Relaxed structures: P4/nmm SnO(001) on Fm-3m Rb2S(110)

6 cells of SnO(001) on 2 of Rb2S(110), with [100] along [001]; the film is strained by +1.6% and −4.2% in the plane and +1.3% along its normal. The learned potential PET-MAD placed the film on the substrate, for up to three pairs of terminations. DFT then relaxed up to 6 Å on each side of the interface, with the rest of the substrate held and the rest of the film rigid, and the same atoms of each slab alone.

The interface (60 O, 28 Rb, 14 S and 60 Sn atoms), relaxed in r2SCAN+rVV10:
162
Lattice="0 7.7169 0 -10.9133 0 0 0 0 56" pbc="T T F"
Rb -8.189 1.824 7.18
Rb -2.733 1.824 7.18
Rb -8.188 5.889 7.18
Rb -2.732 5.889 7.18
S -5.465 7.713 7.411
S -0.009 7.713 7.411
S -8.192 3.857 9.857
S -2.735 3.857 9.857
Rb -5.46 1.948 10.002
Rb -0.003 1.948 10.002
Rb -5.461 5.764 10.008
Rb -0.005 5.764 10.008
S -5.457 0 12.688
S 0 0 12.688
Rb -8.185 1.929 12.688
Rb -2.728 1.929 12.688
Rb -8.185 5.788 12.688
Rb -2.728 5.788 12.688
Rb -5.457 1.929 15.416
Rb 0 1.929 15.416
S -8.185 3.858 15.416
S -2.728 3.858 15.416
Rb -5.457 5.788 15.416
Rb 0 5.788 15.416
S -5.457 0 18.145
S 0 0 18.145
Rb -8.185 1.929 18.145
Rb -2.728 1.929 18.145
Rb -8.185 5.788 18.145
Rb -2.728 5.788 18.145
Rb -0.01 5.761 20.848
Rb -5.442 1.94 20.858
Rb -0.009 1.941 20.854
S -8.181 3.848 20.874
Rb -5.441 5.763 20.852
S -2.726 3.85 20.97
Rb -8.182 1.832 23.533
Rb -8.18 5.82 23.534
S -10.872 7.699 23.48
S -5.487 7.7 23.491
Rb -2.721 1.836 23.694
Rb -2.721 5.83 23.703
Sn -8.162 7.585 26.846
Sn -8.161 3.727 26.92
Sn -4.505 3.728 26.927
Sn -0.902 3.728 26.928
Sn -4.45 7.577 26.872
Sn -0.958 7.577 26.875
O -8.16 1.788 27.967
O -4.511 1.82 28.009
O -0.897 1.822 28.012
O -4.513 5.62 28.032
O -0.894 5.619 28.035
O -8.161 5.657 27.971
O -6.318 7.581 28.046
O -9.965 3.722 28.102
O -6.355 3.721 28.1
O -2.705 3.722 28.127
O -10.004 7.58 28.053
O -2.704 7.58 28.325
Sn -9.986 1.768 29.203
Sn -6.334 1.768 29.201
Sn -9.983 5.676 29.211
Sn -6.337 5.676 29.207
Sn -2.704 1.799 29.282
Sn -2.704 5.644 29.292
Sn -8.16 3.722 31.762
Sn -4.522 3.722 31.762
Sn -0.884 3.722 31.762
Sn -8.16 7.58 31.762
Sn -4.522 7.58 31.762
Sn -0.884 7.58 31.762
O -8.161 1.792 32.877
O -4.523 1.792 32.877
O -0.885 1.792 32.877
O -8.161 5.651 32.877
O -4.523 5.651 32.877
O -0.885 5.651 32.877
O -9.979 3.723 32.981
O -6.341 3.723 32.981
O -2.704 3.723 32.981
O -9.979 7.581 32.981
O -6.341 7.581 32.981
O -2.704 7.581 32.981
Sn -9.979 1.793 34.097
Sn -6.342 1.793 34.097
Sn -2.704 1.793 34.097
Sn -9.979 5.651 34.097
Sn -6.342 5.651 34.097
Sn -2.704 5.651 34.097
Sn -8.16 3.722 36.596
Sn -4.522 3.722 36.596
Sn -0.884 3.722 36.596
Sn -8.16 7.58 36.596
Sn -4.522 7.58 36.596
Sn -0.884 7.58 36.596
O -8.161 1.792 37.711
O -4.523 1.792 37.711
O -0.885 1.792 37.711
O -8.161 5.651 37.711
O -4.523 5.651 37.711
O -0.885 5.651 37.711
O -9.979 3.723 37.816
O -6.341 3.723 37.816
O -2.704 3.723 37.816
O -9.979 7.581 37.816
O -6.341 7.581 37.816
O -2.704 7.581 37.816
Sn -9.979 1.793 38.931
Sn -6.342 1.793 38.931
Sn -2.704 1.793 38.931
Sn -9.979 5.651 38.931
Sn -6.342 5.651 38.931
Sn -2.704 5.651 38.931
Sn -8.16 3.722 41.431
Sn -4.522 3.722 41.431
Sn -0.884 3.722 41.431
Sn -8.16 7.58 41.431
Sn -4.522 7.58 41.431
Sn -0.884 7.58 41.431
O -8.161 1.792 42.545
O -4.523 1.792 42.545
O -0.885 1.792 42.545
O -8.161 5.651 42.545
O -4.523 5.651 42.545
O -0.885 5.651 42.545
O -9.979 3.723 42.65
O -6.341 3.723 42.65
O -2.704 3.723 42.65
O -9.979 7.581 42.65
O -6.341 7.581 42.65
O -2.704 7.581 42.65
Sn -9.979 1.793 43.765
Sn -6.342 1.793 43.765
Sn -2.704 1.793 43.765
Sn -9.979 5.651 43.765
Sn -6.342 5.651 43.765
Sn -2.704 5.651 43.765
Sn -8.165 3.726 46.39
Sn -4.528 3.726 46.39
Sn -0.89 3.726 46.39
Sn -8.165 7.584 46.39
Sn -4.528 7.584 46.39
Sn -0.89 7.584 46.39
O -8.167 1.796 47.498
O -4.53 1.796 47.498
O -0.892 1.796 47.498
O -8.167 5.655 47.498
O -4.53 5.655 47.498
O -0.892 5.655 47.498
O -9.987 3.726 47.613
O -6.349 3.726 47.613
O -2.711 3.726 47.613
O -9.987 7.585 47.613
O -6.349 7.585 47.613
O -2.711 7.585 47.613
Sn -9.986 1.796 48.734
Sn -6.348 1.796 48.734
Sn -2.71 1.796 48.734
Sn -9.986 5.655 48.734
Sn -6.348 5.655 48.734
Sn -2.71 5.655 48.734

The strained slab of P4/nmm SnO(001) alone (60 O and 60 Sn atoms), relaxed in r2SCAN+rVV10:
120
Lattice="0 7.7169 0 -10.9133 0 0 0 0 35.84" pbc="T T F"
Sn -8.154 3.711 6.993
Sn -4.516 3.711 6.994
Sn -0.879 3.711 6.993
Sn -8.154 7.57 6.994
Sn -4.516 7.57 6.993
Sn -0.879 7.57 6.993
O -8.156 1.782 8.108
O -4.518 1.782 8.108
O -0.88 1.782 8.108
O -8.156 5.641 8.108
O -4.518 5.641 8.108
O -0.88 5.641 8.108
O -9.973 3.712 8.224
O -6.335 3.712 8.224
O -2.697 3.712 8.224
O -9.973 7.571 8.224
O -6.335 7.571 8.224
O -2.697 7.571 8.224
Sn -9.974 1.783 9.335
Sn -6.337 1.783 9.335
Sn -2.699 1.783 9.335
Sn -9.975 5.641 9.335
Sn -6.337 5.641 9.335
Sn -2.699 5.641 9.335
Sn -8.152 3.711 11.928
Sn -4.514 3.711 11.928
Sn -0.876 3.711 11.928
Sn -8.152 7.569 11.928
Sn -4.514 7.569 11.928
Sn -0.876 7.569 11.928
O -8.153 1.78 13.043
O -4.515 1.78 13.043
O -0.877 1.78 13.043
O -8.153 5.639 13.043
O -4.515 5.639 13.043
O -0.877 5.639 13.043
O -9.971 3.711 13.147
O -6.333 3.711 13.147
O -2.696 3.711 13.147
O -9.971 7.57 13.147
O -6.333 7.57 13.147
O -2.696 7.57 13.147
Sn -9.972 1.781 14.262
Sn -6.334 1.781 14.262
Sn -2.696 1.781 14.262
Sn -9.972 5.639 14.262
Sn -6.334 5.639 14.262
Sn -2.696 5.639 14.262
Sn -8.152 3.711 16.762
Sn -4.514 3.711 16.762
Sn -0.876 3.711 16.762
Sn -8.152 7.569 16.762
Sn -4.514 7.569 16.762
Sn -0.876 7.569 16.762
O -8.153 1.78 17.877
O -4.515 1.78 17.877
O -0.877 1.78 17.877
O -8.153 5.639 17.877
O -4.515 5.639 17.877
O -0.877 5.639 17.877
O -9.971 3.711 17.981
O -6.333 3.711 17.981
O -2.696 3.711 17.981
O -9.971 7.57 17.981
O -6.333 7.57 17.981
O -2.696 7.57 17.981
Sn -9.972 1.781 19.096
Sn -6.334 1.781 19.096
Sn -2.696 1.781 19.096
Sn -9.972 5.639 19.096
Sn -6.334 5.639 19.096
Sn -2.696 5.639 19.096
Sn -8.152 3.711 21.596
Sn -4.514 3.711 21.596
Sn -0.876 3.711 21.596
Sn -8.152 7.569 21.596
Sn -4.514 7.569 21.596
Sn -0.876 7.569 21.596
O -8.153 1.78 22.71
O -4.515 1.78 22.71
O -0.877 1.78 22.71
O -8.153 5.639 22.71
O -4.515 5.639 22.71
O -0.877 5.639 22.71
O -9.971 3.711 22.815
O -6.333 3.711 22.815
O -2.696 3.711 22.815
O -9.971 7.57 22.815
O -6.333 7.57 22.815
O -2.696 7.57 22.815
Sn -9.972 1.781 23.93
Sn -6.334 1.781 23.93
Sn -2.696 1.781 23.93
Sn -9.972 5.639 23.93
Sn -6.334 5.639 23.93
Sn -2.696 5.639 23.93
Sn -8.157 3.714 26.555
Sn -4.52 3.714 26.555
Sn -0.882 3.714 26.555
Sn -8.157 7.573 26.555
Sn -4.52 7.573 26.555
Sn -0.882 7.573 26.555
O -8.159 1.785 27.663
O -4.522 1.785 27.663
O -0.884 1.785 27.663
O -8.159 5.643 27.663
O -4.522 5.643 27.663
O -0.884 5.643 27.663
O -9.979 3.715 27.778
O -6.341 3.715 27.778
O -2.703 3.715 27.778
O -9.979 7.573 27.778
O -6.341 7.573 27.778
O -2.703 7.573 27.778
Sn -9.978 1.784 28.899
Sn -6.34 1.784 28.899
Sn -2.702 1.784 28.899
Sn -9.978 5.643 28.899
Sn -6.34 5.643 28.899
Sn -2.702 5.643 28.899
